Relaxed surfaces of YMoC2 (Pnma)

Miller indices refer to the conventional cell with roughly a = 5.7 Å, b = 3.4 Å, c = 10.8 Å. A slab's termination, or an adsorbate's site, needn't be the most stable one. Unless it was free, the lattice is the bulk crystal's, which may come from another functional.

A (010) slab (24 C, 12 Mo and 12 Y atoms), relaxed in r2SCAN:
48
Lattice="5.7036 0 0 0 10.7583 0 0 0 23.7852" pbc="T T F"
C 4.735 2.581 7.712
C 1.883 2.798 7.712
Mo 3.29 1.3 7.844
Mo 0.438 4.079 7.844
C 4.53 5.586 7.776
Y 2.44 6.748 7.765
Y 5.292 9.39 7.765
C 1.679 10.552 7.776
C 3.767 8.044 9.201
C 0.915 8.093 9.201
Mo 5.179 6.525 9.313
Mo 2.327 9.612 9.313
C 4.154 0.138 9.384
Y 0.486 1.478 9.353
Y 3.337 3.901 9.353
C 1.302 5.242 9.384
Mo 3.421 1.197 11.033
Mo 0.569 4.182 11.033
C 4.443 5.567 11.043
Y 2.369 6.866 11.032
Y 5.22 9.272 11.032
C 1.591 10.57 11.043
C 1.942 2.722 11.083
C 4.794 2.657 11.083
C 4.112 0.188 12.742
C 1.26 5.191 12.742
C 3.762 8.036 12.702
C 0.91 8.101 12.702
Y 0.483 1.487 12.753
Y 3.335 3.892 12.753
Mo 5.134 6.576 12.753
Mo 2.282 9.561 12.753
C 4.401 5.517 14.401
Y 2.366 6.857 14.433
Y 5.218 9.28 14.433
C 1.549 10.621 14.401
Mo 3.376 1.146 14.472
Mo 0.524 4.233 14.472
C 1.936 2.714 14.584
C 4.788 2.665 14.584
Mo 5.266 6.679 15.941
Mo 2.414 9.458 15.941
C 4.025 0.207 16.01
Y 0.412 1.369 16.02
Y 3.264 4.011 16.02
C 1.173 5.172 16.01
C 3.821 7.96 16.073
C 0.969 8.177 16.073

A (010) slab with N added as an adsorbate (48 C, 24 Mo, 1 N and 24 Y atoms), relaxed in r2SCAN with the first 48 atoms held:
97
Lattice="-11.4071 0 0 -5.7036 -10.7583 0 0 0 23.7852" pbc="T T F"
C -12.376 -8.177 6.462
C -6.672 -8.177 6.462
C -15.228 -7.96 6.462
C -9.524 -7.96 6.462
C -12.58 -5.172 6.526
C -6.877 -5.172 6.526
Y -8.967 -4.011 6.515
Y -3.264 -4.011 6.515
Y -11.819 -1.369 6.515
Y -6.115 -1.369 6.515
C -9.729 -0.207 6.526
C -4.025 -0.207 6.526
Mo -13.821 -9.458 6.594
Mo -8.117 -9.458 6.594
Mo -10.969 -6.679 6.594
Mo -5.266 -6.679 6.594
C -10.492 -2.665 7.951
C -7.64 -2.714 7.951
C -4.788 -2.665 7.951
C -1.936 -2.714 7.951
C -12.956 -10.621 8.134
C -7.253 -10.621 8.134
Y -10.922 -9.28 8.103
Y -5.218 -9.28 8.103
Y -13.773 -6.857 8.103
Y -8.07 -6.857 8.103
C -10.105 -5.517 8.134
C -4.401 -5.517 8.134
Mo -11.932 -4.233 8.063
Mo -6.228 -4.233 8.063
Mo -9.08 -1.146 8.063
Mo -3.376 -1.146 8.063
Mo -13.69 -9.561 9.783
Mo -7.986 -9.561 9.783
C -12.317 -8.101 9.833
C -6.614 -8.101 9.833
C -15.169 -8.036 9.833
C -9.465 -8.036 9.833
Mo -10.838 -6.576 9.783
Mo -5.134 -6.576 9.783
C -12.668 -5.191 9.793
C -6.964 -5.191 9.793
Y -9.038 -3.892 9.782
Y -3.335 -3.892 9.782
Y -11.89 -1.487 9.782
Y -6.187 -1.487 9.782
C -9.816 -0.188 9.793
C -4.112 -0.188 9.793
C -7.651 -2.704 11.444
C -13.003 -10.555 11.498
C -7.291 -10.593 11.476
Y -10.923 -9.269 11.506
Y -5.22 -9.28 11.491
Y -13.777 -6.862 11.503
Y -8.062 -6.853 11.502
C -10.139 -5.554 11.483
C -4.439 -5.557 11.495
Mo -11.976 -4.179 11.496
Mo -6.265 -4.192 11.505
C -1.943 -2.719 11.452
C -10.506 -2.645 11.459
C -4.794 -2.648 11.46
Mo -9.118 -1.206 11.512
Mo -3.417 -1.195 11.509
Mo -5.207 -6.565 13.129
C -12.712 -5.234 13.141
C -7.002 -5.196 13.126
Y -3.332 -3.882 13.147
Mo -13.728 -9.602 13.234
Mo -8.034 -9.59 13.212
C -6.629 -8.074 13.233
Mo -10.855 -6.535 13.215
Y -9.042 -3.892 13.175
Y -6.19 -1.487 13.19
Y -11.892 -1.441 13.199
C -9.858 -0.109 13.191
C -4.15 -0.144 13.155
C -15.183 -8.029 13.289
C -9.469 -8.036 13.316
C -12.311 -8.097 13.354
C -13.04 -10.601 14.725
C -10.234 -5.572 14.745
Mo -11.855 -4.086 14.666
Mo -6.179 -4.085 14.741
Mo -9.023 -1.278 14.662
Mo -3.287 -1.319 14.69
C -7.388 -10.49 14.765
Y -10.978 -9.403 14.772
Y -5.311 -9.243 14.814
Y -13.776 -6.767 14.775
Y -8.091 -6.712 14.796
C -7.562 -2.847 14.837
C -1.879 -2.785 14.787
C -10.432 -2.592 14.794
C -4.712 -2.649 14.811
C -4.661 -6.25 15.351
N -5.899 -6.236 15.577

A (010) slab with N added as an adsorbate (48 C, 24 Mo, 1 N and 24 Y atoms), relaxed in r2SCAN with the first 48 atoms held:
97
Lattice="-11.4071 0 0 -5.7036 -10.7583 0 0 0 23.7852" pbc="T T F"
C -12.376 -8.177 6.462
C -6.672 -8.177 6.462
C -15.228 -7.96 6.462
C -9.524 -7.96 6.462
C -12.58 -5.172 6.526
C -6.877 -5.172 6.526
Y -8.967 -4.011 6.515
Y -3.264 -4.011 6.515
Y -11.819 -1.369 6.515
Y -6.115 -1.369 6.515
C -9.729 -0.207 6.526
C -4.025 -0.207 6.526
Mo -13.821 -9.458 6.594
Mo -8.117 -9.458 6.594
Mo -10.969 -6.679 6.594
Mo -5.266 -6.679 6.594
C -10.492 -2.665 7.951
C -7.64 -2.714 7.951
C -4.788 -2.665 7.951
C -1.936 -2.714 7.951
C -12.956 -10.621 8.134
C -7.253 -10.621 8.134
Y -10.922 -9.28 8.103
Y -5.218 -9.28 8.103
Y -13.773 -6.857 8.103
Y -8.07 -6.857 8.103
C -10.105 -5.517 8.134
C -4.401 -5.517 8.134
Mo -11.932 -4.233 8.063
Mo -6.228 -4.233 8.063
Mo -9.08 -1.146 8.063
Mo -3.376 -1.146 8.063
Mo -13.69 -9.561 9.783
Mo -7.986 -9.561 9.783
C -12.317 -8.101 9.833
C -6.614 -8.101 9.833
C -15.169 -8.036 9.833
C -9.465 -8.036 9.833
Mo -10.838 -6.576 9.783
Mo -5.134 -6.576 9.783
C -12.668 -5.191 9.793
C -6.964 -5.191 9.793
Y -9.038 -3.892 9.782
Y -3.335 -3.892 9.782
Y -11.89 -1.487 9.782
Y -6.187 -1.487 9.782
C -9.816 -0.188 9.793
C -4.112 -0.188 9.793
C -10.501 -2.654 11.446
C -12.979 -10.593 11.476
C -7.285 -10.597 11.481
Y -10.911 -9.28 11.498
Y -5.231 -9.279 11.491
Y -13.772 -6.871 11.506
Y -8.072 -6.846 11.484
C -4.448 -5.586 11.495
C -10.143 -5.542 11.473
Mo -11.978 -4.168 11.506
Mo -6.267 -4.173 11.507
C -7.654 -2.729 11.455
C -4.792 -2.669 11.451
C -1.957 -2.73 11.463
Mo -9.119 -1.193 11.492
Mo -3.409 -1.16 11.521
Y -11.9 -1.483 13.13
C -9.854 -0.14 13.143
Mo -13.69 -9.61 13.205
Mo -8.032 -9.533 13.204
C -9.481 -8.024 13.248
Mo -10.878 -6.548 13.201
Mo -5.188 -6.517 13.227
C -7.019 -5.269 13.164
C -12.71 -5.242 13.156
Y -9.044 -3.91 13.183
Y -3.348 -3.914 13.183
Y -6.185 -1.498 13.182
C -4.143 -0.193 13.174
C -12.316 -8.104 13.301
C -6.613 -8.088 13.34
C -15.167 -8.055 13.379
C -13.039 -10.585 14.709
Y -5.167 -9.34 14.73
C -4.505 -5.564 14.737
Mo -11.831 -4.085 14.663
Mo -6.189 -4.1 14.677
Mo -9.022 -1.279 14.663
Y -10.921 -9.425 14.795
Y -8.178 -6.792 14.785
Y -13.833 -6.744 14.774
C -10.258 -5.577 14.755
C -7.594 -2.801 14.831
C -1.9 -2.74 14.795
C -10.447 -2.58 14.769
C -4.745 -2.612 14.841
Mo -3.347 -1.38 14.817
C -8.284 -9.916 15.199
N -8.925 -10.361 16.167

A (010) slab with N added as an adsorbate (48 C, 24 Mo, 1 N and 24 Y atoms), relaxed in r2SCAN with the first 48 atoms held:
97
Lattice="-11.4071 0 0 -5.7036 -10.7583 0 0 0 23.7852" pbc="T T F"
C -12.376 -8.177 6.462
C -6.672 -8.177 6.462
C -15.228 -7.96 6.462
C -9.524 -7.96 6.462
C -12.58 -5.172 6.526
C -6.877 -5.172 6.526
Y -8.967 -4.011 6.515
Y -3.264 -4.011 6.515
Y -11.819 -1.369 6.515
Y -6.115 -1.369 6.515
C -9.729 -0.207 6.526
C -4.025 -0.207 6.526
Mo -13.821 -9.458 6.594
Mo -8.117 -9.458 6.594
Mo -10.969 -6.679 6.594
Mo -5.266 -6.679 6.594
C -10.492 -2.665 7.951
C -7.64 -2.714 7.951
C -4.788 -2.665 7.951
C -1.936 -2.714 7.951
C -12.956 -10.621 8.134
C -7.253 -10.621 8.134
Y -10.922 -9.28 8.103
Y -5.218 -9.28 8.103
Y -13.773 -6.857 8.103
Y -8.07 -6.857 8.103
C -10.105 -5.517 8.134
C -4.401 -5.517 8.134
Mo -11.932 -4.233 8.063
Mo -6.228 -4.233 8.063
Mo -9.08 -1.146 8.063
Mo -3.376 -1.146 8.063
Mo -13.69 -9.561 9.783
Mo -7.986 -9.561 9.783
C -12.317 -8.101 9.833
C -6.614 -8.101 9.833
C -15.169 -8.036 9.833
C -9.465 -8.036 9.833
Mo -10.838 -6.576 9.783
Mo -5.134 -6.576 9.783
C -12.668 -5.191 9.793
C -6.964 -5.191 9.793
Y -9.038 -3.892 9.782
Y -3.335 -3.892 9.782
Y -11.89 -1.487 9.782
Y -6.187 -1.487 9.782
C -9.816 -0.188 9.793
C -4.112 -0.188 9.793
C -7.653 -2.716 11.445
C -4.796 -2.655 11.446
C -12.99 -10.559 11.495
C -7.279 -10.594 11.489
Y -10.911 -9.261 11.496
Y -5.212 -9.279 11.497
Y -13.79 -6.856 11.49
Y -8.072 -6.87 11.498
C -10.147 -5.563 11.495
C -4.459 -5.558 11.48
Mo -11.975 -4.18 11.51
Mo -6.272 -4.188 11.495
C -1.949 -2.731 11.458
C -10.502 -2.645 11.489
Mo -9.106 -1.175 11.493
Mo -3.414 -1.207 11.497
C -12.752 -5.298 13.139
C -4.145 -0.128 13.147
Mo -8.018 -9.607 13.215
Mo -13.719 -9.548 13.181
Mo -5.204 -6.566 13.213
Mo -10.873 -6.505 13.22
C -7.006 -5.195 13.157
Y -9.051 -3.855 13.185
Y -3.365 -3.941 13.162
Y -11.898 -1.511 13.191
Y -6.187 -1.456 13.15
C -9.778 -0.245 13.233
C -15.183 -8.056 13.297
C -12.329 -8.083 13.338
C -6.6 -8.111 13.319
C -9.456 -8.017 13.342
Mo -3.278 -1.293 14.649
C -10.171 -5.481 14.697
Mo -11.925 -4.167 14.693
Mo -6.049 -4.104 14.699
C -4.774 -2.633 14.734
C -7.407 -10.587 14.751
Y -5.281 -9.473 14.795
Y -10.949 -9.349 14.786
Y -13.872 -6.732 14.794
Y -8.114 -6.721 14.762
C -1.916 -2.793 14.779
C -7.702 -2.67 14.786
Mo -8.726 -1.085 14.847
C -13.033 -10.505 14.852
C -4.666 -5.625 14.856
C -10.934 -2.499 15.569
N -10.585 -1.377 15.877

A (010) slab (48 C, 24 Mo and 24 Y atoms), relaxed in r2SCAN with the first 48 atoms held:
96
Lattice="-11.4071 0 0 -5.7036 -10.7583 0 0 0 23.7852" pbc="T T F"
C -12.376 -8.177 6.462
C -6.672 -8.177 6.462
C -15.228 -7.96 6.462
C -9.524 -7.96 6.462
C -12.58 -5.172 6.526
C -6.877 -5.172 6.526
Y -8.967 -4.011 6.515
Y -3.264 -4.011 6.515
Y -11.819 -1.369 6.515
Y -6.115 -1.369 6.515
C -9.729 -0.207 6.526
C -4.025 -0.207 6.526
Mo -13.821 -9.458 6.594
Mo -8.117 -9.458 6.594
Mo -10.969 -6.679 6.594
Mo -5.266 -6.679 6.594
C -10.492 -2.665 7.951
C -7.64 -2.714 7.951
C -4.788 -2.665 7.951
C -1.936 -2.714 7.951
C -12.956 -10.621 8.134
C -7.253 -10.621 8.134
Y -10.922 -9.28 8.103
Y -5.218 -9.28 8.103
Y -13.773 -6.857 8.103
Y -8.07 -6.857 8.103
C -10.105 -5.517 8.134
C -4.401 -5.517 8.134
Mo -11.932 -4.233 8.063
Mo -6.228 -4.233 8.063
Mo -9.08 -1.146 8.063
Mo -3.376 -1.146 8.063
Mo -13.69 -9.561 9.783
Mo -7.986 -9.561 9.783
C -12.317 -8.101 9.833
C -6.614 -8.101 9.833
C -15.169 -8.036 9.833
C -9.465 -8.036 9.833
Mo -10.838 -6.576 9.783
Mo -5.134 -6.576 9.783
C -12.668 -5.191 9.793
C -6.964 -5.191 9.793
Y -9.038 -3.892 9.782
Y -3.335 -3.892 9.782
Y -11.89 -1.487 9.782
Y -6.187 -1.487 9.782
C -9.816 -0.188 9.793
C -4.112 -0.188 9.793
C -12.997 -10.571 11.492
C -7.294 -10.571 11.493
Y -10.923 -9.272 11.503
Y -5.22 -9.271 11.504
Y -13.775 -6.867 11.505
Y -8.072 -6.866 11.504
C -10.145 -5.566 11.492
C -4.443 -5.568 11.492
Mo -11.975 -4.182 11.502
Mo -6.271 -4.182 11.503
C -10.496 -2.657 11.453
C -7.645 -2.722 11.453
C -4.793 -2.658 11.452
C -1.941 -2.722 11.452
Mo -9.123 -1.197 11.503
Mo -3.419 -1.197 11.503
Mo -13.732 -9.613 13.223
Mo -8.028 -9.612 13.223
Mo -10.88 -6.525 13.223
Mo -5.177 -6.526 13.223
C -12.707 -5.241 13.151
C -7.004 -5.243 13.153
Y -9.038 -3.901 13.184
Y -3.336 -3.901 13.183
Y -11.89 -1.479 13.184
Y -6.187 -1.479 13.184
C -9.856 -0.137 13.152
C -4.151 -0.137 13.152
C -12.321 -8.094 13.335
C -6.619 -8.093 13.335
C -15.174 -8.046 13.335
C -9.47 -8.044 13.336
Mo -11.844 -4.079 14.693
Mo -6.142 -4.079 14.692
Mo -8.993 -1.301 14.692
Mo -3.289 -1.3 14.692
C -13.081 -10.555 14.757
C -7.376 -10.555 14.756
Y -10.992 -9.39 14.771
Y -5.29 -9.39 14.771
Y -13.844 -6.748 14.769
Y -8.141 -6.748 14.773
C -10.229 -5.583 14.757
C -4.525 -5.584 14.757
C -7.585 -2.799 14.828
C -1.881 -2.799 14.825
C -10.435 -2.582 14.825
C -4.731 -2.581 14.826

A (010) slab with O added as an adsorbate (48 C, 24 Mo, 1 O and 24 Y atoms), relaxed in r2SCAN with the first 48 atoms held:
97
Lattice="-11.4071 0 0 -5.7036 -10.7583 0 0 0 23.7852" pbc="T T F"
C -12.376 -8.177 6.462
C -6.672 -8.177 6.462
C -15.228 -7.96 6.462
C -9.524 -7.96 6.462
C -12.58 -5.172 6.526
C -6.877 -5.172 6.526
Y -8.967 -4.011 6.515
Y -3.264 -4.011 6.515
Y -11.819 -1.369 6.515
Y -6.115 -1.369 6.515
C -9.729 -0.207 6.526
C -4.025 -0.207 6.526
Mo -13.821 -9.458 6.594
Mo -8.117 -9.458 6.594
Mo -10.969 -6.679 6.594
Mo -5.266 -6.679 6.594
C -10.492 -2.665 7.951
C -7.64 -2.714 7.951
C -4.788 -2.665 7.951
C -1.936 -2.714 7.951
C -12.956 -10.621 8.134
C -7.253 -10.621 8.134
Y -10.922 -9.28 8.103
Y -5.218 -9.28 8.103
Y -13.773 -6.857 8.103
Y -8.07 -6.857 8.103
C -10.105 -5.517 8.134
C -4.401 -5.517 8.134
Mo -11.932 -4.233 8.063
Mo -6.228 -4.233 8.063
Mo -9.08 -1.146 8.063
Mo -3.376 -1.146 8.063
Mo -13.69 -9.561 9.783
Mo -7.986 -9.561 9.783
C -12.317 -8.101 9.833
C -6.614 -8.101 9.833
C -15.169 -8.036 9.833
C -9.465 -8.036 9.833
Mo -10.838 -6.576 9.783
Mo -5.134 -6.576 9.783
C -12.668 -5.191 9.793
C -6.964 -5.191 9.793
Y -9.038 -3.892 9.782
Y -3.335 -3.892 9.782
Y -11.89 -1.487 9.782
Y -6.187 -1.487 9.782
C -9.816 -0.188 9.793
C -4.112 -0.188 9.793
C -4.794 -2.663 11.449
C -12.993 -10.591 11.476
C -7.289 -10.572 11.495
Y -10.916 -9.276 11.497
Y -13.78 -6.872 11.511
Y -8.068 -6.86 11.495
C -10.14 -5.561 11.491
C -4.451 -5.58 11.498
Mo -11.982 -4.171 11.506
Mo -6.274 -4.184 11.508
C -10.5 -2.651 11.453
C -7.664 -2.71 11.467
C -1.943 -2.735 11.45
Mo -9.129 -1.175 11.475
Mo -3.421 -1.191 11.496
Y -5.219 -9.263 11.55
C -12.716 -5.262 13.146
C -4.142 -0.155 13.117
Mo -13.702 -9.63 13.206
Mo -8.017 -9.571 13.233
Mo -10.881 -6.533 13.217
C -7.002 -5.22 13.177
Y -9.042 -3.9 13.18
Y -3.355 -3.92 13.177
Y -11.902 -1.468 13.157
Y -6.18 -1.494 13.178
C -9.84 -0.169 13.193
C -12.326 -8.102 13.333
C -6.627 -8.079 13.314
C -9.469 -8.041 13.319
Mo -5.171 -6.536 13.255
C -15.195 -8.048 13.387
C -12.956 -10.609 14.623
Mo -11.822 -4.074 14.645
Y -10.956 -9.422 14.748
Mo -6.173 -4.043 14.723
C -1.9 -2.774 14.749
Mo -3.253 -1.314 14.691
Y -13.847 -6.766 14.785
Y -8.151 -6.741 14.778
C -10.238 -5.585 14.754
C -4.527 -5.564 14.77
C -10.421 -2.646 14.758
C -7.52 -10.46 14.861
Y -5.286 -9.453 14.932
C -7.612 -2.771 14.913
C -4.75 -2.559 14.862
Mo -9.125 -1.199 14.882
O -9.821 -0.076 16.158

A (010) slab with O added as an adsorbate (48 C, 24 Mo, 1 O and 24 Y atoms), relaxed in r2SCAN with the first 48 atoms held:
97
Lattice="-11.4071 0 0 -5.7036 -10.7583 0 0 0 23.7852" pbc="T T F"
C -12.376 -8.177 6.462
C -6.672 -8.177 6.462
C -15.228 -7.96 6.462
C -9.524 -7.96 6.462
C -12.58 -5.172 6.526
C -6.877 -5.172 6.526
Y -8.967 -4.011 6.515
Y -3.264 -4.011 6.515
Y -11.819 -1.369 6.515
Y -6.115 -1.369 6.515
C -9.729 -0.207 6.526
C -4.025 -0.207 6.526
Mo -13.821 -9.458 6.594
Mo -8.117 -9.458 6.594
Mo -10.969 -6.679 6.594
Mo -5.266 -6.679 6.594
C -10.492 -2.665 7.951
C -7.64 -2.714 7.951
C -4.788 -2.665 7.951
C -1.936 -2.714 7.951
C -12.956 -10.621 8.134
C -7.253 -10.621 8.134
Y -10.922 -9.28 8.103
Y -5.218 -9.28 8.103
Y -13.773 -6.857 8.103
Y -8.07 -6.857 8.103
C -10.105 -5.517 8.134
C -4.401 -5.517 8.134
Mo -11.932 -4.233 8.063
Mo -6.228 -4.233 8.063
Mo -9.08 -1.146 8.063
Mo -3.376 -1.146 8.063
Mo -13.69 -9.561 9.783
Mo -7.986 -9.561 9.783
C -12.317 -8.101 9.833
C -6.614 -8.101 9.833
C -15.169 -8.036 9.833
C -9.465 -8.036 9.833
Mo -10.838 -6.576 9.783
Mo -5.134 -6.576 9.783
C -12.668 -5.191 9.793
C -6.964 -5.191 9.793
Y -9.038 -3.892 9.782
Y -3.335 -3.892 9.782
Y -11.89 -1.487 9.782
Y -6.187 -1.487 9.782
C -9.816 -0.188 9.793
C -4.112 -0.188 9.793
C -7.65 -2.724 11.439
C -10.505 -2.65 11.449
C -12.987 -10.584 11.478
C -7.3 -10.557 11.503
Y -10.917 -9.276 11.507
Y -5.222 -9.274 11.527
Y -8.085 -6.864 11.502
C -10.16 -5.572 11.496
C -4.44 -5.565 11.478
Mo -11.977 -4.172 11.493
Mo -6.278 -4.189 11.489
C -4.779 -2.654 11.453
C -1.939 -2.728 11.459
Mo -9.124 -1.204 11.491
Mo -3.424 -1.197 11.505
Y -13.773 -6.875 11.58
C -7.029 -5.23 13.096
C -4.152 -0.15 13.117
Mo -13.713 -9.628 13.194
Mo -5.198 -6.558 13.187
Mo -10.912 -6.534 13.246
C -12.673 -5.206 13.152
Y -3.348 -3.954 13.19
Y -9.052 -3.903 13.161
Y -6.191 -1.482 13.154
Y -11.903 -1.445 13.173
C -9.84 -0.16 13.156
Mo -8.037 -9.56 13.273
C -6.638 -8.081 13.326
C -15.213 -8.041 13.278
C -12.345 -8.11 13.36
C -9.485 -8.038 13.364
C -13.028 -10.621 14.664
Mo -11.846 -4.1 14.666
Mo -6.124 -4.067 14.666
C -1.906 -2.755 14.739
Mo -9.009 -1.315 14.663
Mo -3.251 -1.308 14.695
Y -10.998 -9.416 14.771
Y -8.136 -6.71 14.775
C -10.24 -5.553 14.756
C -4.704 -5.646 14.794
C -7.608 -2.82 14.834
C -10.452 -2.609 14.773
C -4.765 -2.582 14.784
C -7.595 -10.434 14.918
Y -5.213 -9.31 14.978
Y -14.23 -7.047 15.209
O -15.379 -8.324 16.302
